Relaxed structures: Pm-3m Na3OCl(110) on Fd-3m Si(110)

3 cells of Na3OCl(110) on 4 of Si(110), with [1-11] along [1-10]; the film is strained by +0.0% and +0.0% in the plane and +0.1% along its normal. The learned potential PET-MAD placed the film on the substrate, for up to three pairs of terminations. DFT then relaxed up to 6 Å on each side of the interface, with the rest of the substrate held and the rest of the film rigid, and the same atoms of each slab alone.

The interface (18 Cl, 8 H, 54 Na, 18 O and 96 Si atoms), relaxed in r2SCAN+rVV10:
194
Lattice="7.6806 0 0 0 10.862 0 0 0 56" pbc="T T F"
H 0.008 2.223 6.672
H 3.848 2.223 6.672
H 1.932 4.58 6.671
H 5.772 4.58 6.671
H 0.008 7.654 6.672
H 3.848 7.654 6.672
H 1.932 10.011 6.671
H 5.772 10.011 6.671
Si 1.927 0.02 7.887
Si 5.768 0.02 7.887
Si 0.008 1.355 7.888
Si 3.849 1.355 7.888
Si 1.927 5.451 7.887
Si 5.768 5.451 7.887
Si 0.008 6.786 7.888
Si 3.849 6.786 7.888
Si 0.006 2.723 9.788
Si 3.846 2.723 9.788
Si 1.927 4.077 9.786
Si 5.767 4.077 9.786
Si 0.006 8.154 9.788
Si 3.846 8.154 9.788
Si 1.927 9.508 9.786
Si 5.767 9.508 9.786
Si 1.922 0.004 11.701
Si 5.763 0.004 11.701
Si 0.004 1.359 11.7
Si 3.844 1.359 11.7
Si 1.922 5.435 11.701
Si 5.763 5.435 11.701
Si 0.004 6.79 11.7
Si 3.844 6.79 11.7
Si 0 2.716 13.615
Si 3.84 2.716 13.615
Si 1.92 4.073 13.615
Si 5.76 4.073 13.615
Si 0 8.146 13.615
Si 3.84 8.146 13.615
Si 1.92 9.504 13.615
Si 5.76 9.504 13.615
Si 1.92 0 15.535
Si 5.76 0 15.535
Si 0 1.358 15.535
Si 3.84 1.358 15.535
Si 1.92 5.431 15.535
Si 5.76 5.431 15.535
Si 0 6.789 15.535
Si 3.84 6.789 15.535
Si 0 2.716 17.455
Si 3.84 2.716 17.455
Si 1.92 4.073 17.455
Si 5.76 4.073 17.455
Si 0 8.146 17.455
Si 3.84 8.146 17.455
Si 1.92 9.504 17.455
Si 5.76 9.504 17.455
Si 1.92 0 19.375
Si 5.76 0 19.375
Si 0 1.358 19.375
Si 3.84 1.358 19.375
Si 1.92 5.431 19.375
Si 5.76 5.431 19.375
Si 0 6.789 19.375
Si 3.84 6.789 19.375
Si 0 2.716 21.295
Si 3.84 2.716 21.295
Si 1.92 4.073 21.295
Si 5.76 4.073 21.295
Si 0 8.146 21.295
Si 3.84 8.146 21.295
Si 1.92 9.504 21.295
Si 5.76 9.504 21.295
Si 1.92 0 23.215
Si 5.76 0 23.215
Si 0 1.358 23.215
Si 3.84 1.358 23.215
Si 1.92 5.431 23.215
Si 5.76 5.431 23.215
Si 0 6.789 23.215
Si 3.84 6.789 23.215
Si 3.828 8.142 25.129
Si 1.921 9.492 25.109
Si 5.762 9.469 25.091
Si 3.829 2.723 25.151
Si 7.675 2.722 25.161
Si 1.916 4.102 25.175
Si 5.75 4.089 25.17
Si 0.008 8.129 25.151
Si 0.022 1.229 27.023
Si 3.822 1.319 27.04
Si 5.729 10.831 27.005
Si 1.924 5.466 27.126
Si 5.734 5.549 27.073
Si 0.01 6.849 27.137
Si 3.829 6.902 27.123
Si 1.941 10.77 27.066
Si 0.095 2.918 28.594
Si 5.632 3.793 28.576
Si 5.661 9.154 28.606
Si 2.042 4.044 29.005
Si 3.798 2.494 29.085
Si 1.921 9.592 29.069
Si 3.723 8.075 29.199
Si 0.025 8.177 29.18
O 7.649 7.269 30.495
Na 1.991 6.429 30.932
Na 1.118 0.762 31.221
Na 4.093 0.192 31.315
Na 5.626 6.74 31.402
Na 6.933 3.883 31.545
Na 3.718 3.332 32.269
O 5.269 4.896 32.545
Cl 6.509 1.136 32.613
O 2.696 1.391 32.557
Cl 3.984 8.591 32.89
Cl 1.375 4.994 33.032
Na 1.264 2.228 34.08
Na 3.982 5.945 34.086
Na 6.336 9.618 34.165
Na 3.69 0.431 34.281
Na 1.44 7.66 34.267
Na 6.494 4.402 34.354
Na 6.382 1.449 35.702
Cl 6.586 6.978 35.684
Cl 1.259 10.265 35.673
O 0.082 3.184 35.767
Na 1.525 4.89 35.816
O 2.703 6.781 35.794
Na 3.956 8.596 35.812
O 5.162 10.454 35.787
Cl 3.943 3.199 35.907
Na 3.935 0.464 37.365
Na 1.375 2.274 37.365
Na 6.495 4.085 37.365
Na 3.935 5.895 37.365
Na 1.375 7.705 37.365
Na 6.495 9.516 37.365
O 2.655 1.369 38.933
Cl 6.495 1.369 38.933
Na 3.935 3.18 38.933
Cl 1.375 4.99 38.933
O 5.215 4.99 38.933
Na 6.495 6.8 38.933
O 0.095 8.611 38.933
Cl 3.935 8.611 38.933
Na 1.375 10.421 38.933
Na 3.935 0.464 40.502
Na 1.375 2.274 40.502
Na 6.495 4.085 40.502
Na 3.935 5.895 40.502
Na 1.375 7.705 40.502
Na 6.495 9.516 40.502
Na 6.495 1.369 42.07
O 0.095 3.18 42.07
Cl 3.935 3.18 42.07
Na 1.375 4.99 42.07
O 2.655 6.8 42.07
Cl 6.495 6.8 42.07
Na 3.935 8.611 42.07
Cl 1.375 10.421 42.07
O 5.215 10.421 42.07
Na 3.935 0.464 43.639
Na 1.375 2.274 43.639
Na 6.495 4.085 43.639
Na 3.935 5.895 43.639
Na 1.375 7.705 43.639
Na 6.495 9.516 43.639
O 2.642 1.384 45.23
Cl 6.459 1.394 45.157
Na 3.966 3.163 45.224
Cl 1.339 5.014 45.157
O 5.202 5.005 45.23
Na 6.527 6.784 45.224
O 0.081 8.625 45.23
Cl 3.899 8.635 45.157
Na 1.406 10.405 45.224
Na 1.154 2.427 46.52
Na 3.714 6.048 46.52
Na 6.275 9.668 46.52
Na 3.801 0.57 46.982
Na 6.361 4.191 46.982
Na 1.241 7.811 46.982
O 0.149 3.148 48.348
Cl 3.945 3.184 48.303
O 2.709 6.769 48.348
Cl 6.506 6.804 48.303
Cl 1.385 10.425 48.303
O 5.27 10.39 48.348
Na 6.264 1.542 48.503
Na 1.144 5.163 48.503
Na 3.704 8.784 48.503
Na 1.692 2.062 49.375
Na 4.252 5.683 49.375
Na 6.812 9.303 49.375

The strained slab of Pm-3m Na3OCl(110) alone (18 Cl, 54 Na and 18 O atoms), relaxed in r2SCAN+rVV10:
90
Lattice="7.6806 0 0 0 10.862 0 0 0 32" pbc="T T F"
Na 4.247 0.24 7.128
Na 6.808 3.861 7.128
Na 1.687 7.482 7.128
Na 3.698 3.342 7.995
Na 6.258 6.963 7.995
Na 1.137 10.584 7.995
O 2.704 1.327 8.153
Cl 6.5 1.362 8.201
O 5.265 4.948 8.153
Cl 1.38 4.983 8.201
O 0.144 8.569 8.153
Cl 3.94 8.604 8.201
Na 1.237 2.367 9.521
Na 3.797 5.988 9.521
Na 6.357 9.609 9.521
Na 3.71 0.606 9.981
Na 6.271 4.226 9.981
Na 1.15 7.847 9.981
Na 6.521 1.342 11.276
O 0.077 3.183 11.273
Cl 3.894 3.193 11.347
Na 1.401 4.963 11.276
O 2.637 6.804 11.273
Cl 6.454 6.814 11.347
Na 3.961 8.584 11.276
Cl 1.334 10.435 11.347
O 5.197 10.424 11.273
Na 3.93 0.453 12.863
Na 1.37 2.264 12.863
Na 6.49 4.074 12.863
Na 3.93 5.884 12.863
Na 1.37 7.694 12.863
Na 6.49 9.505 12.863
O 2.65 1.358 14.431
Cl 6.49 1.358 14.431
Na 3.93 3.169 14.431
Cl 1.37 4.979 14.431
O 5.21 4.979 14.431
Na 6.49 6.789 14.431
O 0.09 8.6 14.431
Cl 3.93 8.6 14.431
Na 1.37 10.41 14.431
Na 3.93 0.453 15.999
Na 1.37 2.264 15.999
Na 6.49 4.074 15.999
Na 3.93 5.884 15.999
Na 1.37 7.694 15.999
Na 6.49 9.505 15.999
Na 6.49 1.358 17.568
O 0.09 3.169 17.568
Cl 3.93 3.169 17.568
Na 1.37 4.979 17.568
O 2.65 6.789 17.568
Cl 6.49 6.789 17.568
Na 3.93 8.6 17.568
Cl 1.37 10.41 17.568
O 5.21 10.41 17.568
Na 3.93 0.453 19.137
Na 1.37 2.264 19.137
Na 6.49 4.074 19.137
Na 3.93 5.884 19.137
Na 1.37 7.694 19.137
Na 6.49 9.505 19.137
O 2.636 1.373 20.727
Cl 6.454 1.383 20.655
Na 3.961 3.152 20.722
Cl 1.333 5.003 20.655
O 5.197 4.994 20.727
Na 6.521 6.773 20.722
O 0.076 8.614 20.727
Cl 3.894 8.624 20.655
Na 1.401 10.394 20.722
Na 1.149 2.416 22.017
Na 3.709 6.037 22.017
Na 6.269 9.658 22.017
Na 3.796 0.559 22.48
Na 6.356 4.18 22.48
Na 1.236 7.8 22.48
O 0.144 3.137 23.846
Cl 3.94 3.173 23.801
O 2.704 6.758 23.846
Cl 6.5 6.793 23.801
Cl 1.38 10.414 23.801
O 5.264 10.379 23.846
Na 6.259 1.532 24.001
Na 1.139 5.152 24.001
Na 3.699 8.773 24.001
Na 1.686 2.051 24.872
Na 4.247 5.672 24.872
Na 6.807 9.292 24.872
